Relaxed structures: Pm-3m LaAlO3(100) on P63mc GaN(11-20)

4 cells of LaAlO3(100) on 2 of GaN(11-20), with [001] along [1-101]; the film is strained by +3.2% and −2.9% in the plane and +0.1% along its normal. The learned potential PET-MAD placed the film on the substrate, for up to three pairs of terminations. DFT then relaxed up to 6 Å on each side of the interface, with the rest of the substrate held and the rest of the film rigid, and the same atoms of each slab alone.

The strained slab of Pm-3m LaAlO3(100) alone (20 Al, 20 La and 60 O atoms), relaxed in r2SCAN+rVV10:
100
Lattice="5.1828 5.512 0 -5.1828 5.512 0 0 0 32" pbc="T T F"
O -1.362 2.818 6.729
O -0.926 8.348 6.729
Al 0.138 1.424 6.8
O 1.448 2.828 6.767
Al 2.756 4.233 6.8
O -3.746 5.445 6.769
O 1.458 5.723 6.769
Al -2.326 4.345 6.904
O 4.04 5.583 6.862
Al 0.039 6.821 6.904
O -1.143 5.583 7.053
O 0.178 1.506 8.642
O -2.596 4.001 8.648
La 0.179 4.13 8.628
O 2.717 4.149 8.642
La 2.777 6.912 8.619
La -2.466 7.04 8.626
O 0.307 7.165 8.648
La 0.117 9.77 8.618
O -1.145 5.584 10.411
O -1.128 2.836 10.541
Al -2.459 4.184 10.537
O -3.729 5.597 10.523
O 1.438 5.566 10.523
O 4.037 5.585 10.5
Al 0.171 6.983 10.537
O -1.156 8.334 10.542
Al 0.157 1.454 10.554
O 1.449 2.825 10.564
Al 2.738 4.2 10.554
O 1.45 8.337 10.673
O 0.152 1.449 12.426
O -2.44 4.205 12.426
La 0.152 4.205 12.426
O 2.743 4.205 12.426
La -2.44 6.961 12.426
O 0.152 6.961 12.426
La 2.743 6.961 12.426
La 0.152 9.717 12.426
Al 0.152 1.449 14.316
O -1.144 2.827 14.316
O 1.448 2.827 14.316
Al -2.44 4.205 14.316
Al 2.743 4.205 14.316
O -3.735 5.583 14.316
O -1.144 5.583 14.316
O 1.448 5.583 14.316
O 4.039 5.583 14.316
Al 0.152 6.961 14.316
O -1.144 8.339 14.316
O 1.448 8.339 14.316
O 0.152 1.449 16.206
O -2.44 4.205 16.206
La 0.152 4.205 16.206
O 2.743 4.205 16.206
La -2.44 6.961 16.206
O 0.152 6.961 16.206
La 2.743 6.961 16.206
La 0.152 9.717 16.206
Al 0.152 1.449 18.096
O -1.144 2.827 18.096
O 1.448 2.827 18.096
Al -2.44 4.205 18.096
Al 2.743 4.205 18.096
O -3.735 5.583 18.096
O -1.144 5.583 18.096
O 1.448 5.583 18.096
O 4.039 5.583 18.096
Al 0.152 6.961 18.096
O -1.144 8.339 18.096
O 1.448 8.339 18.096
La 0.157 4.177 19.949
O 0.154 1.487 19.984
O -2.511 4.11 19.991
O 2.74 4.16 19.977
La -2.453 7.006 19.967
La 2.755 6.96 20.001
O 0.217 7.069 19.985
La 0.146 9.723 19.98
O -1.091 5.53 21.633
O 4.118 5.499 21.787
O 1.499 5.617 21.824
Al 0.104 1.453 21.918
O -1.208 2.787 21.905
O 1.387 2.886 21.873
Al -2.44 4.238 21.869
Al 2.76 4.234 21.897
O -3.664 5.685 21.872
Al 0.154 6.941 21.856
O -1.219 8.243 21.885
O 1.353 8.443 22.103
La 0.172 4.254 23.568
La -2.405 6.966 23.607
O -2.202 4.437 23.747
O 0.019 6.615 23.731
O 2.744 4.117 23.837
La 0.045 9.943 23.846
O 0.223 1.435 23.864
La 2.374 7.436 24.056
O 1.108 8.633 25.254

The interface (20 Al, 48 Ga, 20 La, 48 N and 60 O atoms), relaxed in r2SCAN+rVV10:
196
Lattice="5.1828 5.512 0 -5.1828 5.512 0 0 0 50.4" pbc="T T F"
N 0.658 4.575 6.863
N -1.933 6.446 6.862
N 3.25 6.446 6.862
N 0.658 10.087 6.863
Ga -0.126 0.725 7.09
Ga -2.718 4.783 7.088
Ga 2.465 4.783 7.088
Ga -0.126 6.237 7.09
N 0.642 1.835 8.449
N -1.95 3.675 8.449
Ga -0.001 3.653 8.41
N 3.233 3.675 8.449
N 0.642 7.347 8.449
Ga -2.591 7.369 8.411
Ga 2.592 7.369 8.411
Ga -0.002 9.165 8.41
N 0.632 4.583 10.038
N -1.96 6.439 10.039
N 3.223 6.439 10.039
N 0.632 10.095 10.038
Ga -0.005 0.911 10.066
Ga -2.597 4.6 10.066
Ga 2.586 4.6 10.066
Ga -0.005 6.424 10.066
N 0.639 1.837 11.633
N -1.953 3.675 11.633
Ga 0 3.675 11.633
N 3.23 3.675 11.633
Ga -2.592 7.349 11.633
N 0.639 7.349 11.633
Ga 2.591 7.349 11.633
Ga 0 9.187 11.633
Ga 0 0.919 13.224
Ga -2.592 4.593 13.224
N 0.639 4.593 13.224
Ga 2.591 4.593 13.224
N -1.953 6.431 13.224
Ga 0 6.431 13.224
N 3.23 6.431 13.224
N 0.639 10.105 13.224
N 0.639 1.837 14.816
N -1.953 3.675 14.816
Ga 0 3.675 14.816
N 3.23 3.675 14.816
Ga -2.592 7.349 14.816
N 0.639 7.349 14.816
Ga 2.591 7.349 14.816
Ga 0 9.187 14.816
Ga 0 0.919 16.407
Ga -2.592 4.593 16.407
N 0.639 4.593 16.407
Ga 2.591 4.593 16.407
N -1.953 6.431 16.407
Ga 0 6.431 16.407
N 3.23 6.431 16.407
N 0.639 10.105 16.407
N 0.639 1.837 17.998
N -1.953 3.675 17.998
Ga 0 3.675 17.998
N 3.23 3.675 17.998
Ga -2.592 7.349 17.998
N 0.639 7.349 17.998
Ga 2.591 7.349 17.998
Ga 0 9.187 17.998
Ga 0.001 0.925 19.585
Ga -2.591 4.59 19.587
N 0.637 4.599 19.592
Ga 2.585 4.592 19.584
N -1.952 6.428 19.596
Ga 0.001 6.431 19.585
N 3.231 6.428 19.595
N 0.642 10.117 19.557
Ga -0.01 9.19 21.126
N 0.639 1.861 21.163
N -1.945 3.677 21.172
Ga 0.001 3.696 21.19
N 3.219 3.662 21.164
Ga -2.597 7.343 21.181
N 0.644 7.358 21.162
Ga 2.599 7.354 21.181
N 0.635 10.133 22.644
Ga 0.033 0.938 22.767
Ga -2.62 4.577 22.782
Ga 2.613 4.569 22.777
N 0.658 4.666 22.798
N -1.942 6.406 22.808
N 3.255 6.393 22.787
Ga 0.004 6.488 22.777
N 0.674 1.969 24.267
N -1.926 3.578 24.269
Ga -0.06 3.677 24.28
N 3.285 3.675 24.339
Ga 2.529 7.331 24.28
Ga -2.627 7.387 24.299
N 0.634 7.422 24.34
Ga 0.046 9.283 24.295
O -4.079 5.065 25.207
O 0.133 4.105 26.323
O 2.774 6.711 26.274
O -2.333 6.899 26.383
La 0.13 1.162 26.49
La -2.577 4.065 26.538
La 0.106 6.771 26.63
La 2.715 4.017 26.657
O -0.144 9.152 26.715
O -3.833 5.388 28.348
O -1.187 2.586 28.43
O 1.391 2.619 28.377
Al 0.073 3.973 28.4
O -1.24 5.329 28.412
O 1.368 5.392 28.419
O 3.94 5.34 28.476
Al -2.509 6.739 28.46
Al 2.709 6.749 28.475
O 1.417 8.087 28.483
Al 0.065 9.443 28.49
O -1.227 8.053 28.711
La 0.088 1.199 30.336
La -2.5 3.973 30.343
O 0.1 3.982 30.319
O -2.579 6.642 30.348
O 0.135 9.54 30.349
La 2.667 3.975 30.36
La 0.088 6.707 30.353
O 2.682 6.714 30.353
O -1.211 2.586 32.237
O 1.38 2.586 32.237
Al 0.085 3.964 32.237
O -3.803 5.342 32.237
O -1.211 5.342 32.237
O 1.38 5.342 32.237
O 3.972 5.342 32.237
Al -2.507 6.72 32.237
Al 2.676 6.72 32.237
O -1.211 8.098 32.237
O 1.38 8.098 32.237
Al 0.085 9.476 32.237
La 0.084 1.208 34.126
La -2.507 3.964 34.126
O 0.085 3.964 34.126
La 2.676 3.964 34.126
O -2.507 6.72 34.126
La 0.084 6.72 34.126
O 2.676 6.72 34.126
O 0.085 9.476 34.126
O -1.211 2.586 36.017
O 1.38 2.586 36.017
Al 0.085 3.964 36.017
O -3.803 5.342 36.017
O -1.211 5.342 36.017
O 1.38 5.342 36.017
O 3.972 5.342 36.017
Al -2.507 6.72 36.017
Al 2.676 6.72 36.017
O -1.211 8.098 36.017
O 1.38 8.098 36.017
Al 0.085 9.476 36.017
La 0.084 1.208 37.906
La -2.507 3.964 37.906
O 0.085 3.964 37.906
La 2.676 3.964 37.906
O -2.507 6.72 37.906
La 0.084 6.72 37.906
O 2.676 6.72 37.906
O 0.085 9.476 37.906
O -3.799 5.337 39.646
O -1.211 2.584 39.82
O 1.385 2.6 39.796
Al 0.09 3.966 39.768
O -1.196 5.345 39.782
O 1.382 5.338 39.758
O 3.959 5.337 39.781
Al -2.526 6.698 39.786
Al 2.672 6.714 39.768
O 1.374 8.079 39.797
Al 0.104 9.495 39.786
O -1.21 8.095 39.905
La 0.045 1.266 41.699
La -2.467 3.914 41.697
O 0.112 4.014 41.676
La 2.647 4.051 41.691
O -2.667 6.513 41.668
La 0.112 6.64 41.688
O 2.649 6.664 41.676
O 0.243 9.677 41.667
O -1.21 8.097 43.267
Al -2.395 6.86 43.41
Al -0.027 9.336 43.409
O -1.21 2.584 43.472
Al 0.071 3.938 43.519
Al 2.691 6.747 43.518
O 1.37 2.452 43.558
O -1.422 5.332 43.587
O 1.381 5.342 43.562
O 4.184 5.351 43.586
O 1.391 8.234 43.556

The strained slab of Pm-3m LaAlO3(100) alone (20 Al, 20 La and 60 O atoms), relaxed in r2SCAN+rVV10:
100
Lattice="5.1828 5.512 0 -5.1828 5.512 0 0 0 32" pbc="T T F"
O -3.994 5.521 6.783
La -2.767 4.295 8.044
La 0.052 1.34 8.097
O 0.132 3.936 8.108
O 2.688 6.676 8.125
O -2.273 7.014 8.254
O -0.094 9.139 8.264
La 2.695 3.968 8.362
La 0.096 6.778 8.405
O -3.929 5.49 9.884
O -1.322 5.256 10.043
O 1.494 2.741 10.136
Al 0.039 3.958 10.051
O 3.858 5.213 10.106
O 1.279 5.46 10.097
Al -2.502 6.765 10.117
Al 2.706 6.759 10.067
O 1.489 8.205 10.114
Al 0.077 9.459 10.128
O -1.087 2.466 10.178
O -1.106 7.998 10.384
La 0.086 1.202 12.011
La -2.488 3.956 12.002
O 0.084 4.016 11.999
La 2.67 3.992 12.031
O -2.576 6.62 11.998
O 2.669 6.693 12.004
O 0.158 9.59 12.002
La 0.103 6.686 12.053
O -1.206 2.588 13.904
O 1.386 2.588 13.904
Al 0.09 3.966 13.904
O -3.797 5.344 13.904
O -1.206 5.344 13.904
O 1.386 5.344 13.904
O 3.977 5.344 13.904
Al -2.501 6.722 13.904
Al 2.682 6.722 13.904
O -1.206 8.1 13.904
O 1.386 8.1 13.904
Al 0.09 9.478 13.904
La 0.09 1.21 15.794
La -2.501 3.966 15.794
O 0.09 3.966 15.794
La 2.682 3.966 15.794
O -2.501 6.722 15.794
La 0.09 6.722 15.794
O 2.682 6.722 15.794
O 0.09 9.478 15.794
O -1.206 2.588 17.684
O 1.386 2.588 17.684
Al 0.09 3.966 17.684
O -3.797 5.344 17.684
O -1.206 5.344 17.684
O 1.386 5.344 17.684
O 3.977 5.344 17.684
Al -2.501 6.722 17.684
Al 2.682 6.722 17.684
O -1.206 8.1 17.684
O 1.386 8.1 17.684
Al 0.09 9.478 17.684
La 0.09 1.21 19.574
La -2.501 3.966 19.574
O 0.09 3.966 19.574
La 2.682 3.966 19.574
O -2.501 6.722 19.574
La 0.09 6.722 19.574
O 2.682 6.722 19.574
O 0.09 9.478 19.574
O -3.793 5.339 21.314
Al 0.096 3.968 21.436
O -1.191 5.347 21.45
O 1.388 5.34 21.426
O 3.964 5.339 21.448
Al 2.677 6.716 21.435
O -1.205 2.586 21.487
O 1.391 2.602 21.464
Al -2.52 6.7 21.454
O 1.38 8.081 21.465
Al 0.11 9.497 21.453
O -1.205 8.097 21.573
O 0.118 4.016 23.344
O -2.662 6.515 23.336
O 2.655 6.666 23.344
O 0.249 9.679 23.335
La 0.05 1.268 23.367
La -2.462 3.916 23.365
La 2.653 4.053 23.358
La 0.118 6.642 23.356
O -1.205 8.099 24.934
O -1.205 2.587 25.139
Al -2.389 6.862 25.078
Al -0.021 9.338 25.077
O 1.376 2.454 25.225
Al 0.077 3.94 25.186
O 1.387 5.344 25.23
Al 2.696 6.749 25.186
O 1.397 8.236 25.224
O -1.416 5.334 25.255
O 4.189 5.353 25.253

The interface (20 Al, 48 Ga, 20 La, 48 N and 60 O atoms), relaxed in r2SCAN+rVV10:
196
Lattice="5.1828 5.512 0 -5.1828 5.512 0 0 0 51.84" pbc="T T F"
N 0.658 4.575 6.731
N -1.933 6.446 6.73
N 3.25 6.446 6.73
N 0.658 10.087 6.731
Ga -0.126 0.725 6.959
Ga -2.718 4.783 6.957
Ga 2.465 4.783 6.957
Ga -0.126 6.237 6.959
N 0.642 1.835 8.317
N -1.95 3.675 8.317
Ga -0.001 3.653 8.278
N 3.233 3.675 8.317
N 0.642 7.347 8.317
Ga -2.591 7.369 8.279
Ga 2.592 7.369 8.279
Ga -0.002 9.165 8.278
Ga -0.005 0.911 9.934
Ga -2.597 4.6 9.934
N 0.632 4.583 9.906
Ga 2.586 4.6 9.934
N -1.96 6.439 9.907
Ga -0.005 6.424 9.934
N 3.223 6.439 9.907
N 0.632 10.095 9.906
N 0.639 1.837 11.501
N -1.953 3.675 11.501
Ga 0 3.675 11.501
N 3.23 3.675 11.501
Ga -2.592 7.349 11.501
N 0.639 7.349 11.501
Ga 2.591 7.349 11.501
Ga 0 9.187 11.501
Ga 0 0.919 13.092
Ga -2.592 4.593 13.092
N 0.639 4.593 13.092
Ga 2.591 4.593 13.092
N -1.953 6.431 13.092
Ga 0 6.431 13.092
N 3.23 6.431 13.092
N 0.639 10.105 13.092
N 0.639 1.837 14.684
N -1.953 3.675 14.684
Ga 0 3.675 14.684
N 3.23 3.675 14.684
Ga -2.592 7.349 14.684
N 0.639 7.349 14.684
Ga 2.591 7.349 14.684
Ga 0 9.187 14.684
Ga 0 0.919 16.275
Ga -2.592 4.593 16.275
N 0.639 4.593 16.275
Ga 2.591 4.593 16.275
N -1.953 6.431 16.275
Ga 0 6.431 16.275
N 3.23 6.431 16.275
N 0.639 10.105 16.275
N 0.639 1.837 17.866
N -1.953 3.675 17.866
Ga 0 3.675 17.866
N 3.23 3.675 17.866
Ga -2.592 7.349 17.866
N 0.639 7.349 17.866
Ga 2.591 7.349 17.866
Ga 0 9.187 17.866
N 0.643 4.607 19.439
N 3.24 6.423 19.431
Ga 0.011 0.916 19.457
Ga -2.6 4.604 19.45
Ga 2.598 4.586 19.455
N -1.961 6.437 19.474
Ga -0.013 6.441 19.454
N 0.634 10.102 19.47
N 0.639 1.841 21.041
N -1.963 3.685 21.039
Ga -0.006 3.677 20.994
N 3.233 3.677 21.034
N 0.632 7.352 21.038
Ga 2.582 7.351 20.977
Ga -2.589 7.36 21.091
Ga -0.004 9.19 21.077
N 0.647 4.635 22.59
Ga -2.602 4.655 22.634
N 3.26 6.394 22.552
Ga -0.039 6.453 22.649
Ga 0.033 0.903 22.666
Ga 2.604 4.558 22.667
N -1.971 6.461 22.73
N 0.641 10.101 22.702
Ga 2.501 7.494 23.843
Ga -0.029 3.454 23.889
N -1.875 3.651 24.145
N 0.615 1.796 24.244
N 3.181 3.698 24.223
N 0.689 7.402 24.153
Ga -0.14 9.24 24.299
Ga -2.69 7.461 24.385
O -2.176 6.707 26.081
O 0.397 9.503 26.116
La -2.461 4.29 26.454
La 0.183 6.968 26.507
O -1.089 2.838 28.028
O -1.007 5.433 28.013
Al -2.481 7.014 28.012
O 1.601 8.194 27.993
Al 0.094 9.771 27.996
O 1.505 5.582 28.054
O -1.029 8.231 28.148
O -3.638 5.498 28.175
O 1.513 2.815 28.274
Al 0.284 4.107 28.287
O 4.093 5.569 28.292
Al 2.893 6.886 28.285
La 0.271 1.363 29.981
La 2.856 4.124 29.979
La -2.387 4.185 30.048
O -2.32 6.859 29.989
O 0.264 9.593 29.985
O 0.202 4.21 30.068
La 0.208 6.944 30.065
O 2.8 6.993 30.067
O -1.071 2.799 31.942
O 1.525 2.764 31.899
Al 0.238 4.159 31.931
O -3.648 5.524 31.894
O 1.543 5.533 31.926
O 4.136 5.542 31.892
O -1.057 5.557 31.942
Al -2.362 6.914 31.913
Al 2.833 6.92 31.931
O -1.075 8.301 31.903
O 1.513 8.29 31.946
Al 0.229 9.668 31.912
La 0.234 1.405 33.808
La -2.357 4.161 33.808
O 0.234 4.161 33.808
La 2.825 4.161 33.808
O -2.358 6.917 33.808
La 0.234 6.917 33.808
O 2.825 6.917 33.808
O 0.234 9.673 33.808
O -1.062 2.783 35.698
O 1.53 2.783 35.698
Al 0.234 4.161 35.698
O -3.653 5.539 35.698
O -1.062 5.539 35.698
O 1.53 5.539 35.698
O 4.121 5.539 35.698
Al -2.358 6.917 35.698
Al 2.825 6.917 35.698
O -1.062 8.295 35.698
O 1.53 8.295 35.698
Al 0.234 9.673 35.698
La 0.234 1.405 37.588
La -2.357 4.161 37.588
O 0.234 4.161 37.588
La 2.825 4.161 37.588
O -2.358 6.917 37.588
La 0.234 6.917 37.588
O 2.825 6.917 37.588
O 0.234 9.673 37.588
O -1.062 2.783 39.478
O 1.53 2.783 39.478
Al 0.234 4.161 39.478
O -3.653 5.539 39.478
O -1.062 5.539 39.478
O 1.53 5.539 39.478
O 4.121 5.539 39.478
Al -2.358 6.917 39.478
Al 2.825 6.917 39.478
O -1.062 8.295 39.478
O 1.53 8.295 39.478
Al 0.234 9.673 39.478
O -2.377 6.962 41.343
O 0.213 9.718 41.342
La 0.207 1.437 41.366
La -2.336 4.144 41.395
O 0.255 4.115 41.376
La 2.8 4.195 41.365
La 0.256 6.897 41.393
O 2.848 6.869 41.376
O -1.081 5.579 43.079
Al -2.306 6.887 43.146
O 1.506 8.333 43.076
Al 0.284 9.644 43.145
O -1.033 2.735 43.183
O 1.56 5.488 43.183
O 1.588 2.693 43.326
Al 0.109 4.268 43.327
O 4.181 5.454 43.325
Al 2.699 7.024 43.326
O -3.688 5.605 43.487
O -1.1 8.367 43.491
La 0.032 1.694 44.958
La 2.625 4.449 44.958
O 0.408 3.962 45.161
O 2.998 6.716 45.161

The strained slab of Pm-3m LaAlO3(100) alone (20 Al, 20 La and 60 O atoms), relaxed in r2SCAN+rVV10:
100
Lattice="5.1828 5.512 0 -5.1828 5.512 0 0 0 32" pbc="T T F"
O -2.174 6.72 6.506
O 0.416 9.476 6.506
La -2.552 4.435 6.747
La 0.04 7.191 6.747
O -1.121 2.897 8.218
O 1.468 5.656 8.218
Al -2.493 7.042 8.344
Al 0.099 9.798 8.344
O -1.018 5.483 8.368
O 1.575 8.242 8.368
Al 0.269 4.163 8.549
O -3.639 5.513 8.488
Al 2.86 6.92 8.549
O -1.046 8.267 8.489
O 1.493 2.852 8.584
O 4.081 5.605 8.584
La 0.247 1.403 10.293
La -2.392 4.209 10.34
O 0.207 4.239 10.349
La 2.838 4.16 10.294
O -2.348 6.893 10.299
La 0.199 6.965 10.34
O 2.798 6.995 10.349
O 0.243 9.65 10.299
O -1.075 2.82 12.22
O 1.516 2.798 12.202
Al 0.227 4.19 12.223
O -3.662 5.556 12.197
O -1.07 5.577 12.237
O 1.53 5.561 12.219
O 4.12 5.569 12.202
Al -2.372 6.941 12.21
Al 2.819 6.946 12.223
O -1.083 8.326 12.196
O 1.508 8.319 12.237
Al 0.219 9.697 12.21
La 0.223 1.432 14.103
La -2.368 4.188 14.103
O 0.223 4.188 14.103
La 2.815 4.188 14.103
O -2.368 6.944 14.103
La 0.223 6.944 14.103
O 2.815 6.944 14.103
O 0.223 9.7 14.103
O -1.072 2.81 15.993
O 1.519 2.81 15.993
Al 0.223 4.188 15.993
O -3.664 5.566 15.993
O -1.072 5.566 15.993
O 1.519 5.566 15.993
O 4.11 5.566 15.993
Al -2.368 6.944 15.993
Al 2.815 6.944 15.993
O -1.072 8.322 15.993
O 1.519 8.322 15.993
Al 0.223 9.7 15.993
La 0.223 1.432 17.883
La -2.368 4.188 17.883
O 0.223 4.188 17.883
La 2.815 4.188 17.883
O -2.368 6.944 17.883
La 0.223 6.944 17.883
O 2.815 6.944 17.883
O 0.223 9.7 17.883
O -1.072 2.81 19.773
O 1.519 2.81 19.773
Al 0.223 4.188 19.773
O -3.664 5.566 19.773
O -1.072 5.566 19.773
O 1.519 5.566 19.773
O 4.11 5.566 19.773
Al -2.368 6.944 19.773
Al 2.815 6.944 19.773
O -1.072 8.322 19.773
O 1.519 8.322 19.773
Al 0.223 9.7 19.773
O -2.387 6.988 21.638
O 0.202 9.744 21.637
La 0.197 1.464 21.661
O 0.245 4.142 21.671
La -2.346 4.17 21.69
La 2.79 4.221 21.66
La 0.245 6.923 21.688
O 2.837 6.896 21.671
O -1.092 5.606 23.374
Al -2.317 6.914 23.441
O 1.495 8.36 23.371
Al 0.274 9.67 23.441
O -1.044 2.762 23.478
O 1.55 5.515 23.479
O 1.578 2.72 23.621
Al 0.098 4.295 23.622
O 4.17 5.481 23.62
Al 2.689 7.051 23.621
O -3.699 5.632 23.782
O -1.11 8.393 23.786
La 0.022 1.72 25.253
La 2.614 4.475 25.253
O 0.398 3.989 25.457
O 2.988 6.743 25.456
